Relaxed structures from a DFT study of the aqueous cleavage of the Si-O bond of Si(CH3)(OH)2-OSiH3 (a cluster model of a low-k organosilicate) by F⁻ with NH4⁺; 3 further explicit waters, its parts already together

They can include metastable forms and fragments. Learned potentials proposed many of the starting structures.

The reactants' complex (1 C, 1 F, 18 H, 1 N, 6 O and 2 Si atoms, singlet), relaxed in B3LYP-D4 in a continuum of water:
29
pbc="F F F"
C 1.379 3.338 -0.357
Si 0.621 1.661 -0.432
O 1.736 0.626 -1.06
O 0.155 1.166 1.062
O -0.719 1.666 -1.39
Si -1.423 1.132 -2.773
F -1.94 -0.199 1.375
N 1.404 -1.251 1.965
O 1.035 -1.99 -0.773
O -1.635 -1.959 -0.494
O -1.074 -1.86 3.184
H 1.74 3.649 -1.351
H 2.234 3.349 0.337
H 0.644 4.081 -0.009
H 1.529 -0.342 -1.034
H -0.716 0.656 1.172
H -2.675 0.411 -2.436
H -1.748 2.293 -3.636
H -0.513 0.215 -3.502
H 2.284 -1.354 2.478
H 1.192 -0.251 1.784
H 0.603 -1.641 2.511
H 1.455 -1.725 1.043
H 0.039 -2.026 -0.764
H 1.332 -2.694 -1.368
H -2.192 -1.722 -1.25
H -1.802 -1.255 0.197
H -1.458 -2.73 3.003
H -1.489 -1.244 2.517

The products' complex (1 C, 1 F, 18 H, 1 N, 6 O and 2 Si atoms, singlet), relaxed in B3LYP-D4 in a continuum of water:
29
pbc="F F F"
C 1.067 -3.181 -0.321
Si -0.317 -2.015 -0.622
O -0.024 -1.103 -1.951
O -0.647 -1.109 0.689
O -1.438 1.279 0.374
Si -2.551 1.974 1.322
F -1.659 -2.886 -0.944
N 1.24 1.727 0.551
O -1.587 1.01 -2.218
O 1.445 -0.51 2.406
O 2.263 0.5 -1.831
H 0.864 -3.806 0.563
H 1.218 -3.844 -1.188
H 2.001 -2.625 -0.143
H -0.623 -0.317 -2.14
H -1.021 -0.148 0.576
H -3.222 0.987 2.221
H -1.96 3.025 2.206
H -3.629 2.639 0.53
H 1.548 2.686 0.733
H 1.681 1.364 -0.321
H 1.507 1.107 1.338
H 0.185 1.678 0.459
H -1.572 1.22 -1.232
H -1.133 1.75 -2.65
H 1.12 -0.397 3.312
H 0.664 -0.819 1.89
H 1.529 -0.148 -1.937
H 3.052 -0.04 -1.672

An intermediate (1 C, 1 F, 18 H, 1 N, 6 O and 2 Si atoms, singlet), relaxed in B3LYP-D4 in a continuum of water:
29
pbc="F F F"
C 1.217 1.093 0.088
Si 1.08 -0.776 0.177
O 2.452 -1.751 0.1
O -0.43 -1.48 0.528
O 0.809 -1.015 -1.569
Si 1.595 -1.872 -2.717
F 1.307 -0.693 1.966
N -2.107 0.378 1.809
O -1.275 0.514 -2.41
O 0.051 1.041 3.582
O -2.376 2.07 -0.441
H 1.164 1.484 -0.937
H 0.415 1.565 0.678
H 2.17 1.419 0.536
H 2.879 -1.878 0.959
H -2.265 1.081 1.051
H 2.995 -1.41 -2.917
H 1.624 -3.33 -2.428
H 0.865 -1.678 -3.999
H -0.879 -1.771 -0.279
H -1.609 -0.437 1.385
H -2.998 0.086 2.219
H -1.482 0.772 2.541
H -1.939 -0.102 -2.753
H -0.519 -0.058 -2.118
H 0.593 0.441 3.019
H 0.446 1.918 3.465
H -1.953 1.52 -1.149
H -1.829 2.868 -0.386
